Relaxed structures: VMoF6

Films of VMoF6 with (10-10) faces were cut to different thicknesses. Each has the bulk's composition, and bare surfaces. The in-plane lattice was held at the bulk's, and all atoms relaxed.

VMoF6 (R-3), spin-polarized, relaxed in PBEsol:
{"group": "R-3", "cell": {"a": 5.161, "c": 13.863}, "sites": [["F", "18f", 0.007, 0.3828, 0.7494], ["Mo", "3b", 0, 0, 0.5], ["V", "3a", 0, 0, 0]]}

The (10-10) surface of VMoF6 (R-3), 4.5 Å film, spin-polarized, relaxed in HSE06:
24
Lattice="13.7863 0 0 0 5.3159 0 0 0 16.4221" pbc="T T F"
F 2.118 1.797 6.145
F 9.101 3.513 6.159
F 3.611 4.413 6.84
F 10.337 1.027 6.886
F 4.894 1.76 7.254
F 11.771 3.511 7.263
Mo 2.939 2.615 7.624
V 9.782 2.736 7.56
F 13.121 1.102 7.651
F 6.25 4.49 7.735
V 4.595 0 8.211
Mo 11.489 0 8.211
F 8.071 2.004 8.193
F 1.12 3.312 8.229
F 2.941 0.826 8.687
Mo 6.252 2.701 8.798
F 9.856 4.214 8.771
V 13.195 2.58 8.862
F 11.206 1.805 9.159
F 4.297 3.556 9.168
F 12.64 4.289 9.537
F 5.579 0.903 9.582
F 0.09 1.803 10.264
F 7.072 3.519 10.277

The (10-10) surface of VMoF6 (R-3), 4.5 Å film, spin-polarized, relaxed in PBEsol:
24
Lattice="13.863 0 0 0 5.1612 0 0 0 16.4221" pbc="T T F"
F 2.077 1.852 6.167
F 9.115 3.461 6.19
F 3.551 4.302 6.805
F 10.339 0.959 6.905
F 4.898 1.781 7.231
F 11.803 3.384 7.238
F 13.178 1.063 7.591
V 9.811 2.672 7.575
Mo 2.949 2.565 7.658
F 6.295 4.3 7.679
F 8.093 1.906 8.144
V 4.621 0 8.211
Mo 11.553 0 8.211
F 1.149 3.255 8.278
F 2.947 0.861 8.743
V 13.294 2.489 8.847
Mo 6.293 2.596 8.764
F 9.927 4.098 8.831
F 11.302 1.777 9.184
F 4.344 3.381 9.191
F 12.766 4.202 9.517
F 5.691 0.859 9.618
F 0.127 1.7 10.233
F 7.165 3.309 10.255

The (10-10) surface of VMoF6 (R-3), 4.5 Å film, spin-polarized, relaxed in r2SCAN:
24
Lattice="13.9075 0 0 0 5.1131 0 0 0 16.4221" pbc="T T F"
F 2.078 1.778 6.146
F 9.145 3.452 6.167
F 3.613 4.27 6.788
F 10.389 0.945 6.867
F 4.923 1.754 7.232
F 11.851 3.335 7.233
V 9.841 2.642 7.547
F 13.251 1.041 7.613
Mo 2.945 2.528 7.634
F 6.326 4.312 7.687
V 4.636 0 8.211
Mo 11.59 0 8.211
F 8.135 1.881 8.164
F 1.137 3.232 8.258
F 2.946 0.801 8.735
Mo 6.326 2.585 8.788
F 9.928 4.072 8.809
V 13.339 2.471 8.875
F 11.329 1.778 9.189
F 4.348 3.359 9.19
F 5.659 0.843 9.635
F 12.79 4.168 9.555
F 0.127 1.661 10.255
F 7.194 3.335 10.277

The (10-10) surface of VMoF6 (R-3), 7.4 Å film, spin-polarized, relaxed in HSE06:
40
Lattice="13.7863 0 0 0 5.3159 0 0 0 19.4019" pbc="T T F"
F 1.539 1.878 5.394
F 8.975 1.586 5.739
F 11.576 1.243 6.096
F 5.526 0.24 6.221
F 0.212 4.218 6.711
F 3.317 4.005 6.932
Mo 1.758 2.754 7.04
V 9.934 2.119 7.082
F 10.967 3.754 7.055
Mo 12.35 5.268 7.415
V 4.638 0.011 7.687
F 3.181 1.289 7.706
F 13.662 1.589 7.93
F 10.687 0.853 8.309
F 8.45 2.673 8.274
F 5.561 3.933 8.682
F 5.819 1.203 8.781
F 1.583 3.445 9.051
F 12.79 4.162 9.093
V 0 2.658 9.701
Mo 6.893 2.658 9.701
F 0.996 1.154 10.309
F 12.203 1.871 10.351
F 7.968 4.113 10.621
F 8.225 1.383 10.72
F 5.336 2.643 11.127
F 3.1 4.462 11.093
F 0.124 3.727 11.472
F 10.605 4.027 11.696
V 9.148 5.305 11.715
Mo 1.436 0.048 11.987
F 2.819 1.562 12.347
V 3.853 3.197 12.32
Mo 12.028 2.562 12.362
F 10.469 1.311 12.47
F 13.574 1.098 12.691
F 8.26 5.076 13.181
F 2.21 4.073 13.306
F 4.811 3.73 13.663
F 12.247 3.438 14.008

The (10-10) surface of VMoF6 (R-3), 7.4 Å film, spin-polarized, relaxed in PBEsol:
40
Lattice="13.863 0 0 0 5.1612 0 0 0 19.4019" pbc="T T F"
F 1.525 1.757 5.517
F 9.015 1.467 5.74
F 11.613 1.254 6.106
F 5.491 0.273 6.341
F 0.192 4.08 6.71
F 3.247 3.953 6.929
V 9.956 2.048 7.081
Mo 1.725 2.686 7.127
F 10.92 3.712 7.085
Mo 12.4 5.123 7.432
V 4.601 0.006 7.803
F 3.179 1.327 7.826
F 13.792 1.529 7.89
F 8.4 2.55 8.229
F 10.751 0.863 8.341
F 5.502 3.664 8.643
F 5.856 1.027 8.964
F 1.589 3.457 9.037
F 12.791 4.08 9.111
V 0 2.581 9.701
Mo 6.932 2.581 9.701
F 1.072 1.081 10.291
F 12.274 1.704 10.365
F 8.007 4.135 10.438
F 8.361 1.498 10.759
F 3.112 4.298 11.061
F 5.463 2.611 11.173
F 0.071 3.632 11.512
F 10.684 3.834 11.576
V 9.262 5.155 11.599
Mo 1.463 0.038 11.97
F 2.943 1.449 12.316
Mo 12.138 2.475 12.275
V 3.907 3.113 12.321
F 10.616 1.208 12.472
F 13.671 1.081 12.692
F 8.372 4.889 13.061
F 2.25 3.907 13.296
F 4.848 3.694 13.661
F 12.339 3.405 13.885

The (10-10) surface of VMoF6 (R-3), 7.4 Å film, spin-polarized, relaxed in r2SCAN:
40
Lattice="13.9075 0 0 0 5.1131 0 0 0 19.4019" pbc="T T F"
F 1.584 1.698 5.464
F 9.027 1.33 5.748
F 11.64 1.263 6.071
F 5.537 0.337 6.332
F 0.177 4.035 6.671
F 3.291 3.891 6.847
V 9.956 2.025 7.048
F 10.942 3.685 7.026
Mo 1.732 2.647 7.084
Mo 12.429 5.084 7.4
F 3.185 1.29 7.845
V 4.622 5.103 7.765
F 13.831 1.52 7.892
F 8.433 2.537 8.207
F 10.791 0.883 8.335
F 5.48 3.596 8.617
F 5.878 0.986 8.976
F 1.561 3.442 9.015
F 12.82 4.03 9.097
V 0 2.557 9.701
Mo 6.954 2.557 9.701
F 1.087 1.083 10.305
F 12.347 1.671 10.387
F 8.03 4.127 10.426
F 8.428 1.518 10.785
F 3.117 4.231 11.067
F 5.474 2.576 11.195
F 0.076 3.593 11.51
V 9.285 0.01 11.637
F 10.723 3.824 11.557
Mo 1.478 0.029 12.002
Mo 12.175 2.466 12.318
F 2.965 1.428 12.376
V 3.952 3.089 12.354
F 10.617 1.222 12.555
F 13.731 1.078 12.731
F 8.37 4.776 13.07
F 2.268 3.85 13.331
F 4.881 3.783 13.654
F 12.323 3.415 13.938
